Relaxed point defects in CaAl2O4 (P21/m)

Each is one defect in a periodic cell, named by the atoms that it adds and removes. Nearby atoms may have rearranged, and its site needn't be the most stable one. Unless it was free, the lattice is the bulk crystal's, which may come from another functional.

N in place of one O atom (Al32Ca16NO63, charge +1, atomic moments summing to 1.5 μB), relaxed in r2SCAN:
112
Lattice="-4.169 7.5232 -6.9108 -4.169 -7.5232 -6.9108 -11.1188 0 0.0051" pbc="T T T"
Al -10.443 -0.942 -12.931
O -17.422 -0.967 -11.694
O -14.549 -0.98 -11.713
O -11.861 -0.941 -11.707
O -8.991 -0.937 -11.734
Ca -13.203 -2.838 -10.861
Ca -7.652 -2.833 -10.865
Ca -13.202 0.938 -10.851
Ca -7.651 0.939 -10.854
Ca -10.417 -0.935 -9.873
Ca -10.417 2.812 -9.872
Ca -15.978 -0.942 -9.848
Ca -15.977 2.818 -9.848
O -14.628 -2.841 -9.001
O -11.764 -2.835 -9.024
O -9.075 -2.837 -9.004
O -6.207 -2.832 -9.028
O -14.634 0.938 -9.004
O -11.765 0.938 -9.03
O -9.068 0.938 -9.006
O -6.204 0.938 -9.028
O -14.628 4.717 -9.001
O -11.764 4.712 -9.024
O -9.076 4.714 -9.004
O -6.207 4.708 -9.029
Al -13.186 -2.812 -7.81
Al -7.622 -2.827 -7.803
Al -13.186 0.938 -7.806
Al -7.621 0.938 -7.802
Al -13.186 4.689 -7.81
Al -7.622 4.704 -7.803
Al -10.358 -6.584 -7.741
Al -4.903 -6.585 -7.697
Al -10.434 -2.816 -7.695
Al -4.88 -2.832 -7.69
Al -10.436 0.938 -7.695
Al -4.879 0.938 -7.687
Al -10.435 4.693 -7.695
Al -4.88 4.709 -7.69
O -13.177 -4.743 -7.386
O -10.435 -4.729 -7.407
O -7.647 -4.714 -7.406
O -4.858 -4.714 -7.429
O -13.199 -0.942 -7.415
O -10.421 -0.942 -7.433
O -7.638 -0.947 -7.41
O -4.862 -0.949 -7.429
O -13.199 2.819 -7.416
O -10.421 2.819 -7.433
O -7.638 2.824 -7.41
O -4.862 2.826 -7.43
O -13.178 6.62 -7.386
O -10.436 6.606 -7.407
O -7.647 6.591 -7.406
O -4.858 6.591 -7.429
O -14.577 -6.585 -6.407
O -9.064 -6.585 -6.387
O -6.262 -6.585 -6.416
O -14.583 -2.834 -6.405
O -11.819 -2.807 -6.424
O -9.039 -2.827 -6.403
O -6.259 -2.831 -6.418
O -14.593 0.938 -6.401
O -11.818 0.939 -6.423
O -9.034 0.939 -6.405
O -6.257 0.938 -6.419
O -14.583 4.71 -6.405
O -11.819 4.684 -6.424
O -9.039 4.704 -6.403
O -6.259 4.707 -6.418
N -11.796 -6.585 -6.088
Al -14.582 -4.703 -6.128
Al -9.013 -4.697 -6.125
Al -14.577 -0.945 -6.142
Al -9.018 -0.943 -6.146
Al -14.577 2.822 -6.143
Al -9.018 2.82 -6.146
Al -14.582 6.58 -6.127
Al -9.014 6.574 -6.125
Al -6.274 -4.705 -6.02
Al -11.828 -4.604 -5.988
Al -11.832 -0.926 -6.029
Al -6.272 -0.943 -6.03
Al -11.832 2.804 -6.029
Al -6.272 2.82 -6.031
Al -11.829 6.481 -5.987
O -13.252 -4.679 -4.783
O -10.379 -4.665 -4.802
O -7.692 -4.705 -4.796
O -4.822 -4.708 -4.824
O -13.25 -0.942 -4.806
O -10.384 -0.936 -4.828
O -7.69 -0.935 -4.797
O -4.824 -0.948 -4.827
O -13.25 2.819 -4.806
O -10.385 2.815 -4.828
O -7.691 2.813 -4.797
O -4.824 2.826 -4.827
Ca -9.034 -2.808 -3.951
Ca -3.483 -2.813 -3.954
Ca -9.042 0.939 -3.987
Ca -3.471 0.939 -3.976
Ca -11.822 -0.951 -2.97
Ca -6.243 -0.97 -2.977
Ca -11.822 2.828 -2.97
Ca -6.243 2.847 -2.977
O -10.493 0.938 -2.128
O -4.891 0.938 -2.113
O -2.043 0.938 -2.125
O -7.61 0.939 -2.008
Al -9.114 0.938 -0.958
Al -3.438 0.938 -0.9

N in place of one O atom (Al32Ca16NO63, charge +3), loosely relaxed in r2SCAN:
112
Lattice="-4.169 7.5232 -6.9108 -4.169 -7.5232 -6.9108 -11.1188 0 0.0051" pbc="T T T"
Al -10.45 -0.914 -12.92
O -17.388 -0.918 -11.686
O -14.597 -0.926 -11.709
O -11.886 -0.895 -11.705
O -8.98 -0.894 -11.726
Ca -13.206 -2.843 -10.889
Ca -7.655 -2.837 -10.863
Ca -13.206 0.928 -10.809
Ca -7.659 0.927 -10.809
Ca -10.422 -0.897 -9.896
Ca -10.42 2.806 -9.856
Ca -15.988 -0.937 -9.813
Ca -15.984 2.79 -9.662
O -9.093 -2.874 -9.015
O -6.202 -2.858 -9.035
O -14.61 -2.849 -9.014
O -11.773 -2.773 -9.044
O -14.647 0.935 -8.975
O -11.769 0.945 -9.019
O -9.066 0.939 -9.004
O -6.202 0.928 -8.997
O -14.627 4.729 -8.969
O -11.769 4.707 -8.997
O -9.085 4.732 -8.981
O -6.204 4.723 -8.997
Al -13.186 -2.685 -7.87
Al -7.624 -2.858 -7.825
Al -10.44 -2.749 -7.756
Al -7.626 0.927 -7.783
Al -13.193 0.953 -7.795
Al -13.193 4.643 -7.794
Al -7.627 4.722 -7.777
Al -4.891 -6.587 -7.712
Al -4.873 -2.861 -7.708
Al -10.428 0.943 -7.697
Al -10.433 4.675 -7.69
O -12.986 -4.87 -7.621
O -10.578 -4.778 -7.583
Al -4.882 0.903 -7.635
Al -4.878 4.743 -7.648
O -7.681 -4.736 -7.414
O -4.809 -4.732 -7.449
O -7.645 -0.987 -7.42
O -4.852 -0.985 -7.415
O -13.204 -0.909 -7.409
O -10.419 -0.93 -7.441
O -13.215 2.802 -7.403
O -10.413 2.809 -7.432
O -7.631 2.831 -7.403
O -4.869 2.828 -7.386
O -7.671 6.623 -7.386
O -4.835 6.614 -7.404
O -13.111 6.625 -7.313
O -10.507 6.616 -7.341
N -11.804 -5.35 -6.928
O -14.512 -2.897 -6.452
O -11.826 -2.758 -6.457
O -6.258 -6.569 -6.426
O -14.491 -6.545 -6.432
O -9.181 -6.536 -6.39
O -9.1 -2.887 -6.434
O -6.255 -2.875 -6.437
O -14.6 0.924 -6.375
O -11.812 0.941 -6.413
O -9.026 0.924 -6.411
O -6.267 0.912 -6.401
O -11.82 4.614 -6.406
O -14.568 4.725 -6.383
O -9.054 4.723 -6.394
O -6.265 4.735 -6.396
Al -9.019 -0.971 -6.157
Al -9.018 2.82 -6.15
Al -14.629 -4.721 -6.085
Al -8.974 -4.711 -6.081
Al -14.576 -0.962 -6.126
Al -14.58 2.815 -6.117
Al -14.569 6.607 -6.099
Al -9.038 6.61 -6.111
Al -6.278 -4.721 -6.011
Al -6.278 -0.986 -6.043
Al -11.828 -0.871 -6.017
Al -11.831 2.772 -6.011
Al -6.275 2.823 -6.033
Al -11.832 6.316 -5.927
Al -11.817 -4.201 -5.501
O -7.685 -4.72 -4.784
O -4.831 -4.72 -4.817
O -13.244 -0.979 -4.807
O -10.389 -0.971 -4.838
O -7.698 -0.998 -4.825
O -4.821 -1.004 -4.84
O -13.253 2.805 -4.796
O -10.38 2.803 -4.83
O -7.696 2.822 -4.81
O -4.824 2.826 -4.821
O -13.295 -4.623 -4.71
O -10.341 -4.603 -4.699
Ca -9.04 0.927 -4.041
Ca -3.469 0.926 -3.977
Ca -9.003 -2.78 -3.908
Ca -3.524 -2.79 -3.899
Ca -6.251 2.828 -3.058
Ca -11.83 -0.959 -2.962
Ca -6.251 -1.018 -3.028
Ca -11.817 2.809 -2.991
O -7.6 0.783 -2.164
O -10.497 0.88 -2.164
O -4.885 0.9 -2.132
O -2.036 0.937 -2.131
Al -9.091 0.785 -1.084
Al -6.214 0.845 -0.928
Al -3.436 0.936 -0.928

N in place of one O atom (Al32Ca16NO63, atomic moments summing to 0.7 μB), loosely relaxed in r2SCAN:
112
Lattice="-4.169 7.5232 -6.9108 -4.169 -7.5232 -6.9108 -11.1188 0 0.0051" pbc="T T T"
Al -16.005 -0.945 -12.921
Al -10.439 -0.948 -12.93
O -17.404 -0.984 -11.683
O -9.008 -0.974 -11.713
O -14.553 -0.939 -11.727
O -11.861 -0.94 -11.705
Ca -13.205 -2.821 -10.866
Ca -7.649 -2.829 -10.858
Ca -13.207 0.941 -10.863
Ca -7.63 0.939 -10.824
Ca -15.971 -0.942 -9.858
Ca -10.422 -0.945 -9.863
Ca -15.97 2.824 -9.858
Ca -10.423 2.826 -9.863
O -14.631 -2.822 -9.002
O -11.77 -2.828 -9.024
O -9.072 -2.828 -8.997
O -6.208 -2.821 -9.025
O -14.628 0.94 -8.998
O -11.765 0.94 -9.024
O -9.075 0.94 -8.996
O -6.203 0.941 -9.016
O -14.631 4.703 -9.002
O -11.77 4.709 -9.024
O -9.072 4.707 -8.998
O -6.208 4.701 -9.025
Al -13.188 -2.82 -7.798
Al -7.624 -2.823 -7.799
Al -13.182 0.94 -7.798
Al -7.626 0.94 -7.794
Al -13.188 4.701 -7.798
Al -7.624 4.703 -7.799
Al -10.435 -6.583 -7.685
Al -4.865 -6.584 -7.717
Al -10.44 -2.827 -7.687
Al -4.881 -2.821 -7.687
Al -10.439 0.94 -7.685
Al -4.878 0.94 -7.686
Al -10.441 4.707 -7.687
Al -4.881 4.701 -7.687
O -13.203 -4.718 -7.4
O -10.425 -4.709 -7.421
O -7.636 -4.709 -7.401
O -4.87 -4.692 -7.431
O -13.198 -0.94 -7.406
O -10.424 -0.944 -7.425
O -7.641 -0.941 -7.407
O -4.863 -0.94 -7.425
O -13.198 2.821 -7.406
O -10.424 2.824 -7.425
O -7.642 2.821 -7.407
O -4.863 2.82 -7.425
O -13.204 6.598 -7.399
O -10.426 6.589 -7.421
O -7.636 6.589 -7.401
O -4.871 6.572 -7.431
O -11.844 -6.583 -6.414
O -9.034 -6.583 -6.394
O -6.226 -6.583 -6.407
O -14.592 -2.815 -6.398
O -11.821 -2.824 -6.42
O -9.036 -2.826 -6.398
O -6.263 -2.818 -6.416
O -14.593 0.94 -6.395
O -11.818 0.94 -6.414
O -9.038 0.94 -6.395
O -6.26 0.94 -6.413
O -14.592 4.696 -6.398
O -11.821 4.705 -6.42
O -9.036 4.707 -6.398
O -6.264 4.698 -6.416
N -14.629 -6.583 -6.279
Al -14.583 -4.683 -6.105
Al -9.018 -4.706 -6.131
Al -14.578 -0.939 -6.133
Al -9.021 -0.945 -6.139
Al -14.578 2.819 -6.133
Al -9.021 2.825 -6.139
Al -14.583 6.563 -6.105
Al -9.018 6.587 -6.132
Al -11.836 -4.698 -6.01
Al -6.269 -4.695 -6.019
Al -11.833 -0.941 -6.023
Al -6.274 -0.941 -6.024
Al -11.833 2.822 -6.023
Al -6.274 2.821 -6.024
O -13.235 -4.659 -4.772
O -10.384 -4.704 -4.816
O -7.691 -4.704 -4.795
O -4.838 -4.669 -4.802
O -13.25 -0.94 -4.796
O -10.386 -0.947 -4.821
O -7.693 -0.942 -4.798
O -4.826 -0.937 -4.822
O -13.25 2.821 -4.796
O -10.387 2.827 -4.821
O -7.693 2.821 -4.798
O -4.826 2.818 -4.822
Ca -9.036 -2.823 -3.955
Ca -9.036 0.94 -3.976
Ca -3.477 0.94 -3.961
Ca -3.48 -2.813 -3.948
Ca -11.812 -0.948 -2.96
Ca -6.243 -0.946 -2.96
Ca -11.812 2.828 -2.96
Ca -6.243 2.827 -2.96
O -10.453 0.94 -2.114
O -7.578 0.941 -2.134
O -4.897 0.94 -2.091
O -2.038 0.94 -2.122
Al -8.995 0.94 -0.946
Al -3.449 0.94 -0.891

N in place of one O atom (Al32Ca16NO63, charge +2, atomic moments summing to 0.8 μB), loosely relaxed in r2SCAN:
112
Lattice="-4.169 7.5232 -6.9108 -4.169 -7.5232 -6.9108 -11.1188 0 0.0051" pbc="T T T"
Al -10.466 -0.936 -12.917
O -17.401 -0.936 -11.703
O -14.612 -0.92 -11.716
O -11.894 -0.921 -11.697
O -9.005 -0.95 -11.714
Ca -13.197 -2.838 -10.889
Ca -7.65 -2.847 -10.85
Ca -7.668 0.916 -10.828
Ca -13.194 0.956 -10.837
Ca -10.417 -0.922 -9.876
Ca -10.415 2.816 -9.868
Ca -15.986 -0.927 -9.821
Ca -15.987 2.82 -9.75
O -14.58 -2.858 -9.003
O -11.77 -2.819 -9.022
O -9.055 -2.819 -9.015
O -6.171 -2.845 -9.033
O -14.637 0.948 -8.988
O -9.065 0.938 -9.007
O -6.201 0.937 -9.015
O -11.764 0.951 -9.022
O -14.638 4.709 -8.98
O -11.775 4.708 -9.002
O -9.09 4.739 -8.989
O -6.221 4.715 -9.005
Al -13.167 -2.633 -7.85
Al -10.406 -6.544 -7.773
Al -7.597 -2.832 -7.812
Al -7.62 0.934 -7.793
Al -13.187 0.966 -7.803
Al -13.206 4.643 -7.803
Al -7.637 4.72 -7.785
Al -4.9 -6.607 -7.682
Al -4.85 -2.856 -7.694
Al -10.403 -2.811 -7.722
Al -10.426 0.939 -7.698
Al -4.877 0.926 -7.66
Al -10.443 4.682 -7.698
Al -4.894 4.715 -7.661
O -13.06 -5.012 -7.361
O -10.375 -4.682 -7.448
O -7.62 -4.715 -7.413
O -4.8 -4.736 -7.44
O -7.619 -0.959 -7.417
O -4.835 -0.968 -7.421
O -13.192 -0.884 -7.409
O -10.417 -0.941 -7.435
O -13.212 2.807 -7.401
O -10.414 2.812 -7.437
O -7.641 2.83 -7.408
O -4.872 2.824 -7.403
O -7.677 6.607 -7.391
O -4.868 6.577 -7.412
O -13.167 6.543 -7.348
O -10.533 6.661 -7.343
N -12.156 -5.947 -6.633
O -14.504 -2.882 -6.457
O -11.83 -2.774 -6.457
O -14.606 -6.621 -6.382
O -9.12 -6.555 -6.375
O -6.271 -6.584 -6.409
O -9.03 -2.827 -6.406
O -6.226 -2.85 -6.425
O -14.598 0.937 -6.38
O -11.805 0.944 -6.414
O -9.025 0.931 -6.41
O -6.258 0.928 -6.41
O -11.818 4.617 -6.408
O -14.592 4.698 -6.377
O -9.07 4.727 -6.399
O -6.279 4.715 -6.4
Al -9.003 -0.956 -6.153
Al -9.021 2.824 -6.153
Al -14.592 -4.744 -6.087
Al -8.983 -4.69 -6.138
Al -14.571 -0.94 -6.123
Al -14.587 2.813 -6.114
Al -14.608 6.571 -6.098
Al -9.052 6.616 -6.12
Al -6.266 -4.713 -6.015
Al -6.262 -0.963 -6.032
Al -11.812 -0.884 -6.011
Al -11.829 2.776 -6.01
Al -6.28 2.821 -6.025
Al -11.845 6.333 -5.953
Al -11.754 -4.382 -5.733
O -7.678 -4.703 -4.798
O -4.814 -4.713 -4.814
O -13.24 -0.951 -4.809
O -10.378 -0.95 -4.831
O -7.679 -0.959 -4.811
O -4.808 -0.976 -4.83
O -13.249 2.804 -4.792
O -10.381 2.806 -4.824
O -7.699 2.827 -4.804
O -4.832 2.821 -4.814
O -13.252 -4.603 -4.74
O -10.337 -4.623 -4.729
Ca -9.034 0.937 -4.032
Ca -3.474 0.939 -3.96
Ca -9.007 -2.791 -3.938
Ca -3.499 -2.804 -3.93
Ca -11.83 -0.974 -2.962
Ca -6.241 -0.963 -2.987
Ca -11.818 2.795 -2.969
Ca -6.237 2.846 -2.997
O -7.604 0.862 -2.161
O -10.495 0.858 -2.146
O -4.897 0.927 -2.109
O -2.04 0.926 -2.115
Al -9.086 0.699 -1.076
Al -3.449 0.941 -0.901

N in place of one O atom (Al64Ca32NO127, charge -1), relaxed in r2SCAN:
224
Lattice="9.7284 -7.5232 6.9082 -9.7284 -7.5232 -6.9082 12.5093 0 -6.9184" pbc="T T T"
O 2.129 -8.496 -11.776
O 4.822 -8.481 -11.725
Ca 3.445 -6.583 -10.861
Ca 6.249 -8.455 -9.875
Ca 0.748 -8.413 -9.874
Ca 6.249 -4.711 -9.875
N 2.029 -6.583 -9.087
O 4.913 -10.346 -9.028
O 7.607 -10.344 -9.01
O -0.715 -6.583 -9.026
O 4.965 -6.583 -9.042
O 7.625 -6.583 -9.005
Al 3.462 -6.583 -7.884
Al 3.493 -10.338 -7.796
Al 9.055 -10.343 -7.81
Al -2.07 -6.583 -7.8
Al 9.057 -6.583 -7.806
Al 9.055 -2.823 -7.81
Al 0.677 -10.337 -7.686
Al 6.24 -10.342 -7.689
Al -4.885 -6.583 -7.686
Al 0.703 -6.583 -7.735
Al 6.238 -6.583 -7.691
Al 6.24 -2.824 -7.689
O 6.259 -12.226 -7.433
O 9.041 -12.224 -7.425
O -4.868 -8.466 -7.424
O -2.091 -8.469 -7.402
O 0.68 -8.48 -7.403
O 3.492 -8.477 -7.389
O 6.264 -8.467 -7.429
O 9.041 -8.462 -7.413
O 0.68 -4.686 -7.403
O 3.492 -4.688 -7.389
O 6.264 -4.699 -7.429
O 9.041 -4.703 -7.413
O 10.424 -14.106 -6.435
O 13.204 -14.106 -6.423
O -0.708 -10.352 -6.409
O 4.868 -10.35 -6.413
O 2.083 -10.348 -6.391
O 7.648 -10.346 -6.404
O 10.419 -10.342 -6.435
O 13.206 -10.339 -6.418
O -6.263 -6.583 -6.416
O -3.483 -6.583 -6.396
O -0.7 -6.583 -6.423
O 2.075 -6.583 -6.365
O 4.863 -6.583 -6.427
O 7.648 -6.583 -6.4
O 10.422 -6.583 -6.422
O 13.204 -6.583 -6.404
O 4.868 -2.816 -6.413
O 7.648 -2.82 -6.404
O 10.419 -2.824 -6.435
O 13.206 -2.827 -6.418
Al 13.22 -12.224 -6.152
Al 13.22 -0.942 -6.152
Al 7.665 -12.227 -6.145
Al -3.461 -8.463 -6.136
Al 7.66 -8.465 -6.142
Al 13.219 -8.466 -6.147
Al 2.1 -8.448 -6.142
Al 2.099 -4.718 -6.142
Al 7.66 -4.701 -6.142
Al 13.219 -4.7 -6.146
Al 4.847 -12.224 -6.026
Al 10.407 -12.222 -6.036
Al -6.276 -8.467 -6.023
Al -0.709 -8.455 -6.029
Al 4.839 -8.452 -6.03
Al 10.406 -8.465 -6.032
Al -0.709 -4.71 -6.029
Al 4.839 -4.713 -6.03
Al 10.406 -4.7 -6.032
Al 10.408 -0.944 -6.036
O 11.858 -12.193 -4.868
O 0.732 -12.229 -4.822
O 3.429 -12.228 -4.798
O 6.296 -12.228 -4.826
O 8.989 -12.227 -4.818
O 14.551 -12.207 -4.817
O -4.828 -8.465 -4.821
O -2.135 -8.461 -4.796
O 0.731 -8.468 -4.809
O 3.43 -8.465 -4.788
O 6.297 -8.463 -4.825
O 8.991 -8.465 -4.803
O 11.853 -8.465 -4.831
O 14.546 -8.464 -4.807
O -4.828 -4.701 -4.821
O -2.135 -4.704 -4.796
O 0.731 -4.697 -4.809
O 3.43 -4.7 -4.788
O 6.297 -4.703 -4.825
O 8.991 -4.7 -4.803
O 11.853 -4.7 -4.831
O 14.546 -4.702 -4.807
O 6.296 -0.938 -4.826
O 8.989 -0.938 -4.818
Ca 7.648 -14.106 -3.953
Ca 7.656 -10.356 -3.955
Ca 13.192 -10.36 -3.959
Ca -3.481 -10.34 -3.955
Ca 2.082 -10.335 -3.963
Ca -3.478 -6.583 -3.953
Ca 2.081 -6.583 -3.958
Ca 7.641 -6.583 -3.96
Ca 13.196 -6.583 -3.961
Ca 2.082 -2.83 -3.963
Ca 7.656 -2.809 -3.955
Ca 13.192 -2.806 -3.959
Ca 10.477 -12.275 -2.966
Ca -0.69 -12.224 -2.964
Ca 4.872 -12.227 -2.961
Ca -0.689 -8.461 -2.963
Ca 4.873 -8.466 -2.965
Ca 10.429 -8.474 -2.959
Ca 15.984 -8.469 -2.966
Ca -0.689 -4.704 -2.963
Ca 4.873 -4.7 -2.965
Ca 10.429 -4.692 -2.959
Ca 15.984 -4.696 -2.966
Ca 4.872 -0.938 -2.961
O 3.515 -14.106 -2.118
O 6.194 -14.106 -2.092
O -2.038 -10.339 -2.122
O 0.658 -10.339 -2.099
O 3.523 -10.343 -2.119
O 6.215 -10.344 -2.093
O 9.077 -10.331 -2.112
O 11.777 -10.331 -2.089
O 14.642 -10.343 -2.119
O 17.336 -10.345 -2.101
O -2.033 -6.583 -2.114
O 0.659 -6.583 -2.089
O 3.525 -6.583 -2.116
O 6.217 -6.583 -2.095
O 9.081 -6.583 -2.119
O 11.776 -6.583 -2.096
O 14.64 -6.583 -2.124
O 17.333 -6.583 -2.105
O -2.038 -2.827 -2.122
O 0.658 -2.826 -2.099
O 3.523 -2.823 -2.119
O 6.215 -2.822 -2.093
O 9.077 -2.835 -2.112
O 11.777 -2.835 -2.089
Al 2.1 -14.106 -0.894
Al 13.222 -10.351 -0.888
Al 2.104 -10.342 -0.895
Al 7.666 -10.345 -0.89
Al 2.106 -6.583 -0.892
Al 7.663 -6.583 -0.892
Al 13.224 -6.583 -0.892
Al 18.784 -6.583 -0.903
Al 2.104 -2.824 -0.895
Al 7.666 -2.821 -0.89
Al -0.709 -14.106 -0.785
Al 10.406 -10.352 -0.778
Al -0.709 -10.343 -0.783
Al 4.849 -10.343 -0.779
Al -0.708 -6.583 -0.776
Al 4.849 -6.583 -0.779
Al 10.408 -6.583 -0.779
Al 15.969 -6.583 -0.784
Al -0.709 -2.822 -0.783
Al 4.849 -2.822 -0.779
O -0.691 -12.223 -0.537
O 2.09 -12.222 -0.507
O 4.861 -12.223 -0.516
O 7.638 -12.22 -0.494
O -0.693 -8.461 -0.518
O 2.091 -8.46 -0.5
O 4.865 -8.462 -0.518
O 7.644 -8.46 -0.499
O 10.423 -8.461 -0.516
O 13.211 -8.462 -0.499
O 15.988 -8.463 -0.525
O 18.769 -8.464 -0.517
O -0.692 -4.704 -0.518
O 2.091 -4.706 -0.5
O 4.865 -4.704 -0.518
O 7.644 -4.706 -0.499
O 10.423 -4.705 -0.516
O 13.211 -4.704 -0.499
O -0.692 -0.943 -0.537
O 2.091 -0.943 -0.507
O 3.47 -10.34 0.489
O 6.247 -10.341 0.513
O 9.021 -10.336 0.499
O 11.811 -10.341 0.517
O 3.47 -6.583 0.495
O 6.249 -6.583 0.512
O 9.026 -6.583 0.492
O 11.813 -6.583 0.509
O 14.592 -6.583 0.488
O 17.374 -6.583 0.497
O 3.47 -2.825 0.489
O 6.247 -2.825 0.513
Al 6.268 -12.225 0.772
Al 6.267 -8.463 0.771
Al 11.829 -8.466 0.769
Al 17.393 -8.461 0.763
Al 6.267 -4.702 0.771
Al 11.829 -4.699 0.769
Al 3.452 -12.222 0.885
Al 3.454 -8.464 0.885
Al 9.013 -8.465 0.883
Al 14.576 -8.465 0.883
Al 3.454 -4.702 0.885
Al 9.013 -4.701 0.883
O 4.899 -8.463 2.088
O 7.592 -8.46 2.111
O 10.461 -8.46 2.087
O 13.158 -8.46 2.111
O 4.899 -4.703 2.088
O 7.592 -4.705 2.111
Ca 11.81 -6.583 2.949
Ca 6.247 -10.348 2.953
Ca 6.247 -6.583 2.953
Ca 9.039 -8.465 3.944
O 7.689 -6.583 4.784
O 10.384 -6.583 4.805
